Relaxed structures: P63mc CdBr2(0001) [4H polytype] on R-3c Al2O3(0001)

4 cells of CdBr2(0001) on 3 of Al2O3(0001), with [1-210] along [10-10]; the film is strained by +3.1% and +3.1% in the plane and −2.4% along its normal. The learned potential PET-MAD placed the film on the substrate, for up to three pairs of terminations. DFT then relaxed up to 6 Å on each side of the interface, with the rest of the substrate held and the rest of the film rigid, and the same atoms of each slab alone.

The strained slab of P63mc CdBr2(0001) [4H polytype] alone (32 Br and 16 Cd atoms), relaxed in r2SCAN+rVV10:
48
Lattice="0 8.2256 0 -7.1236 -4.1128 0 0 0 34.56" pbc="T T F"
Br -6.982 -1.381 6.576
Br -3.421 0.675 6.576
Br -6.982 2.732 6.576
Br -3.421 4.788 6.576
Cd -4.606 -1.38 8.084
Cd -1.044 0.676 8.084
Cd -4.606 2.733 8.084
Cd -1.044 4.789 8.084
Br -5.794 0.674 9.587
Br -2.232 2.731 9.587
Br -5.794 4.787 9.587
Br -2.232 6.843 9.587
Br -6.979 -1.377 12.679
Br -3.417 0.679 12.679
Br -6.979 2.736 12.679
Br -3.417 4.792 12.679
Cd -5.792 0.678 14.191
Cd -2.23 2.735 14.191
Cd -5.792 4.791 14.191
Cd -2.23 6.847 14.191
Br -4.604 -1.379 15.708
Br -1.043 0.677 15.708
Br -4.604 2.734 15.708
Br -1.043 4.79 15.708
Br -6.98 -1.389 18.838
Br -3.418 0.667 18.838
Br -6.98 2.724 18.838
Br -3.418 4.78 18.838
Cd -4.605 -1.387 20.349
Cd -1.043 0.669 20.349
Cd -4.605 2.725 20.349
Cd -1.043 4.782 20.349
Br -5.794 0.669 21.867
Br -2.232 2.725 21.867
Br -5.794 4.782 21.867
Br -2.232 6.838 21.867
Br -6.979 -1.388 24.978
Br -3.417 0.668 24.978
Br -6.979 2.725 24.978
Br -3.417 4.781 24.978
Cd -5.791 0.667 26.482
Cd -2.23 2.723 26.482
Cd -5.791 4.78 26.482
Cd -2.23 6.836 26.482
Br -4.604 -1.391 27.983
Br -1.042 0.665 27.983
Br -4.604 2.722 27.983
Br -1.042 4.778 27.983
